Relaxed surfaces of Ca2V3O8 (C2/m)

Miller indices refer to the conventional cell with roughly a = 11.2 Å, b = 6.2 Å, c = 4.9 Å, beta = 111.1°. A slab's termination, or an adsorbate's site, needn't be the most stable one. Unless it was free, the lattice is the bulk crystal's, which may come from another functional.

A (100) slab with H2O added as an adsorbate (8 Ca, 2 H, 33 O and 12 V atoms, net moment 12 μB), relaxed in r2SCAN with the first 16 atoms held:
55
Lattice="4.8635 6.1758 0 -4.8635 6.1758 0 0 0 24.8672" pbc="T T F"
Ca -1.982 6.186 6.732
Ca 2.599 6.17 6.711
O 0.085 6.176 7.36
O 1.956 4.33 7.539
O 4.655 6.173 7.48
O 1.949 8.026 7.505
O -0.475 3.092 7.57
O -2.947 4.497 7.572
O -2.943 7.857 7.606
O -0.492 9.254 7.582
V -1.958 3.169 8.511
V 0.389 1.438 8.601
V 0.525 4.713 8.606
V 0.525 7.652 8.587
V -1.965 9.187 8.56
V 0.394 10.9 8.592
O 1.309 3.092 9.633
O -1.026 4.558 9.603
O 1.231 6.184 9.559
O -0.997 7.81 9.626
O 1.332 9.268 9.604
O -1.069 1.787 9.655
O -3.928 6.17 9.703
O -1.039 10.548 9.686
Ca -1.999 6.197 10.94
Ca 3.127 6.162 10.896
Ca -0.233 3.134 11.449
Ca -0.033 9.238 11.455
O 1.513 6.151 12.573
O -0.951 1.309 12.7
O 1.678 3.057 12.722
O -1 4.928 12.71
O -1.032 7.579 12.704
O 1.95 9.319 12.698
O -0.994 10.911 12.73
O -3.362 6.159 12.811
V 0.093 6.263 13.543
V 2.357 4.487 13.739
V -2.575 7.787 13.772
V 2.528 7.898 13.838
V -2.458 4.548 13.85
V 4.787 6.078 13.888
O 0.92 7.64 14.598
O 0.862 4.93 14.686
O 0.863 1.283 14.845
O 3.281 6.19 14.778
O -1.542 6.269 14.835
O 0.889 10.875 14.825
O -1.7 3.111 14.912
O -2.103 9.294 14.95
Ca 0.377 3.147 15.781
H -1.417 6.53 15.785
Ca -0.104 9.065 15.918
O -1.002 7.601 17.227
H -1.017 7.113 18.049

A (100) slab with H2O added as an adsorbate (8 Ca, 2 H, 33 O and 12 V atoms, net moment 12 μB), relaxed in r2SCAN with the first 16 atoms held:
55
Lattice="4.8635 6.1758 0 -4.8635 6.1758 0 0 0 24.8672" pbc="T T F"
Ca -1.982 6.186 6.732
Ca 2.599 6.17 6.711
O 0.085 6.176 7.36
O 1.956 4.33 7.539
O 4.655 6.173 7.48
O 1.949 8.026 7.505
O -0.475 3.092 7.57
O -2.947 4.497 7.572
O -2.943 7.857 7.606
O -0.492 9.254 7.582
V -1.958 3.169 8.511
V 0.389 1.438 8.601
V 0.525 4.713 8.606
V 0.525 7.652 8.587
V -1.965 9.187 8.56
V 0.394 10.9 8.592
O 1.314 3.091 9.638
O -1.024 4.554 9.598
O 1.222 6.184 9.566
O -0.997 7.814 9.622
O 1.33 9.268 9.6
O -1.071 1.775 9.656
O -3.913 6.169 9.695
O -1.041 10.558 9.691
Ca -1.985 6.203 10.934
Ca 3.084 6.155 10.924
Ca -0.207 3.118 11.435
Ca -0.033 9.256 11.449
O -0.941 1.309 12.701
O -0.965 4.903 12.665
O 1.522 6.114 12.653
O -1.037 7.61 12.684
O 1.949 9.331 12.664
O 1.636 3.073 12.818
O -3.35 6.169 12.812
O -0.993 10.895 12.794
V 0.014 6.284 13.617
V 2.318 4.511 13.766
V -2.416 4.604 13.804
V -2.535 7.755 13.833
V 2.512 7.916 13.786
V 4.779 6.08 13.905
O 0.919 7.674 14.608
O 0.904 4.991 14.817
O -1.496 6.236 14.769
O 3.305 6.242 14.817
O 0.917 10.912 14.823
O 0.894 1.248 14.887
O -1.744 3.128 14.89
O -2.09 9.275 15.025
Ca 0.305 3.138 15.698
Ca -0.041 9.188 15.792
H -0.95 6.675 16.262
H 0.492 6.672 16.664
O -0.348 7.03 16.99

A (100) slab with H2O added as an adsorbate (8 Ca, 2 H, 33 O and 12 V atoms, net moment 12 μB), relaxed in r2SCAN with the first 16 atoms held:
55
Lattice="4.8635 6.1758 0 -4.8635 6.1758 0 0 0 24.8672" pbc="T T F"
Ca -1.982 6.186 6.732
Ca 2.599 6.17 6.711
O 0.085 6.176 7.36
O 1.956 4.33 7.539
O 4.655 6.173 7.48
O 1.949 8.026 7.505
O -0.475 3.092 7.57
O -2.947 4.497 7.572
O -2.943 7.857 7.606
O -0.492 9.254 7.582
V -1.958 3.169 8.511
V 0.389 1.438 8.601
V 0.525 4.713 8.606
V 0.525 7.652 8.587
V -1.965 9.187 8.56
V 0.394 10.9 8.592
O 1.324 3.092 9.628
O -1.01 4.541 9.607
O 1.222 6.183 9.566
O -1.012 7.801 9.614
O 1.321 9.268 9.61
O -1.051 1.793 9.677
O -3.913 6.172 9.695
O -1.061 10.576 9.671
Ca -1.986 6.155 10.935
Ca 3.084 6.194 10.925
Ca -0.179 9.232 11.433
Ca -0.06 3.093 11.451
O 1.919 3.014 12.68
O -1.038 4.751 12.681
O 1.518 6.22 12.652
O -0.969 7.46 12.673
O -0.951 11.029 12.709
O -0.994 1.443 12.79
O -3.354 6.175 12.812
O 1.658 9.274 12.812
V 0.013 6.08 13.614
V 2.49 4.425 13.785
V -2.53 4.598 13.83
V -2.428 7.738 13.816
V 2.328 7.841 13.777
V 4.772 6.253 13.907
O 0.909 4.687 14.62
O 0.909 1.422 14.832
O -1.507 6.119 14.77
O 3.298 6.123 14.82
O 0.897 7.368 14.81
O -1.764 9.221 14.902
O 0.886 11.087 14.88
O -2.083 3.074 15.025
Ca 0.285 9.209 15.701
Ca -0.034 3.158 15.795
H -0.96 5.671 16.264
H 0.484 5.675 16.66
O -0.354 5.317 16.99

A (100) slab with NH3 added as an adsorbate (8 Ca, 3 H, 1 N, 32 O and 12 V atoms, net moment 12 μB), relaxed in r2SCAN with the first 16 atoms held:
56
Lattice="4.8635 6.1758 0 -4.8635 6.1758 0 0 0 24.8672" pbc="T T F"
Ca -1.982 6.186 6.732
Ca 2.599 6.17 6.711
O 0.085 6.176 7.36
O 1.956 4.33 7.539
O 4.655 6.173 7.48
O 1.949 8.026 7.505
O -0.475 3.092 7.57
O -2.947 4.497 7.572
O -2.943 7.857 7.606
O -0.492 9.254 7.582
V -1.958 3.169 8.511
V 0.389 1.438 8.601
V 0.525 4.713 8.606
V 0.525 7.652 8.587
V -1.965 9.187 8.56
V 0.394 10.9 8.592
O 1.315 3.092 9.64
O -1.024 4.551 9.6
O 1.214 6.184 9.57
O -0.998 7.817 9.625
O 1.329 9.267 9.6
O -1.071 1.77 9.657
O -3.901 6.169 9.688
O -1.044 10.565 9.689
Ca -1.971 6.2 10.937
Ca 3.062 6.158 10.938
Ca -0.209 3.114 11.429
Ca -0.046 9.255 11.441
O -0.943 1.32 12.714
O -0.962 4.89 12.675
O 1.523 6.159 12.695
O -1.039 7.62 12.705
O 1.916 9.311 12.667
O 1.61 3.082 12.834
O -3.349 6.176 12.793
O -1.002 10.9 12.784
V -0.016 6.28 13.705
V 2.318 4.535 13.773
V -2.415 4.584 13.791
V -2.534 7.773 13.808
V 2.473 7.882 13.774
V 4.79 6.089 13.893
O 0.906 7.65 14.674
O 0.909 4.988 14.842
O -1.501 6.206 14.778
O 3.315 6.219 14.819
O 0.922 10.928 14.808
O 0.914 1.226 14.892
O -1.789 3.113 14.89
O -2.095 9.274 15.016
Ca 0.272 3.115 15.623
Ca -0.042 9.232 15.767
H -0.923 6.742 16.529
H 0.581 6.731 17.09
N -0.317 7.182 17.242
H -0.657 6.91 18.156

A (100) slab with NH3 added as an adsorbate (8 Ca, 3 H, 1 N, 32 O and 12 V atoms, net moment 12 μB), relaxed in r2SCAN with the first 16 atoms held:
56
Lattice="4.8635 6.1758 0 -4.8635 6.1758 0 0 0 24.8672" pbc="T T F"
Ca -1.982 6.186 6.732
Ca 2.599 6.17 6.711
O 0.085 6.176 7.36
O 1.956 4.33 7.539
O 4.655 6.173 7.48
O 1.949 8.026 7.505
O -0.475 3.092 7.57
O -2.947 4.497 7.572
O -2.943 7.857 7.606
O -0.492 9.254 7.582
V -1.958 3.169 8.511
V 0.389 1.438 8.601
V 0.525 4.713 8.606
V 0.525 7.652 8.587
V -1.965 9.187 8.56
V 0.394 10.9 8.592
O 1.323 3.095 9.627
O -1.009 4.531 9.616
O 1.198 6.183 9.578
O -1.013 7.808 9.616
O 1.321 9.264 9.612
O -1.054 1.78 9.671
O -3.882 6.171 9.678
O -1.062 10.587 9.671
Ca -1.939 6.153 10.937
Ca 3.025 6.192 10.944
Ca -0.071 3.105 11.443
Ca -0.184 9.239 11.427
O -1.015 1.437 12.735
O 1.895 3.094 12.672
O -3.348 6.155 12.749
O -0.963 7.474 12.691
O -0.94 11.026 12.713
O -1.026 4.729 12.754
O 1.528 6.16 12.755
O 1.621 9.261 12.837
V -0.036 0.082 13.789
V -2.539 4.543 13.796
V 2.443 4.536 13.771
V -0.058 6.078 13.837
V -2.402 7.834 13.779
V 2.334 7.779 13.795
O 0.908 1.448 14.723
O 0.914 4.735 14.775
O -1.531 6.192 14.802
O 3.342 6.186 14.803
O 0.91 7.39 14.86
O -1.801 9.261 14.89
O 0.916 11.143 14.888
O -2.082 3.082 15.014
Ca 0.257 9.259 15.622
Ca -0.035 3.062 15.777
H 3.895 6.768 16.609
H -4.294 6.736 17.053
N -0.311 1.017 17.28
H 4.278 6.91 18.212

A (100) slab (8 Ca, 32 O and 12 V atoms, net moment 12 μB), relaxed in r2SCAN with the first 16 atoms held:
52
Lattice="4.8635 6.1758 0 -4.8635 6.1758 0 0 0 24.8672" pbc="T T F"
Ca -1.982 6.186 6.732
Ca 2.599 6.17 6.711
O 0.085 6.176 7.36
O 1.956 4.33 7.539
O 4.655 6.173 7.48
O 1.949 8.026 7.505
O -0.475 3.092 7.57
O -2.947 4.497 7.572
O -2.943 7.857 7.606
O -0.492 9.254 7.582
V -1.958 3.169 8.511
V 0.389 1.438 8.601
V 0.525 4.713 8.606
V 0.525 7.652 8.587
V -1.965 9.187 8.56
V 0.394 10.9 8.592
O 1.315 3.093 9.637
O -1.023 4.547 9.602
O 1.208 6.184 9.573
O -0.999 7.819 9.627
O 1.329 9.266 9.601
O -1.07 1.768 9.659
O -3.89 6.169 9.681
O -1.047 10.571 9.685
Ca -1.956 6.198 10.941
Ca 3.043 6.159 10.946
Ca -0.191 3.111 11.427
Ca -0.066 9.248 11.432
O -0.951 1.329 12.717
O -0.971 4.871 12.685
O 1.53 6.173 12.731
O -1.017 7.623 12.739
O 1.866 9.28 12.695
O 1.647 3.083 12.796
O -3.347 6.178 12.775
O -0.993 10.9 12.773
V 2.321 4.55 13.765
V -2.415 4.554 13.782
V -0.046 6.255 13.798
V -2.537 7.787 13.79
V 2.454 7.84 13.775
V 4.798 6.104 13.869
O 0.891 4.938 14.83
O -1.525 6.193 14.784
O 3.318 6.181 14.808
O 0.924 7.588 14.765
O 0.927 10.954 14.806
O 0.894 1.247 14.866
O -1.813 3.1 14.897
O -2.101 9.268 15.013
Ca -0.033 9.259 15.642
Ca 0.244 3.102 15.663
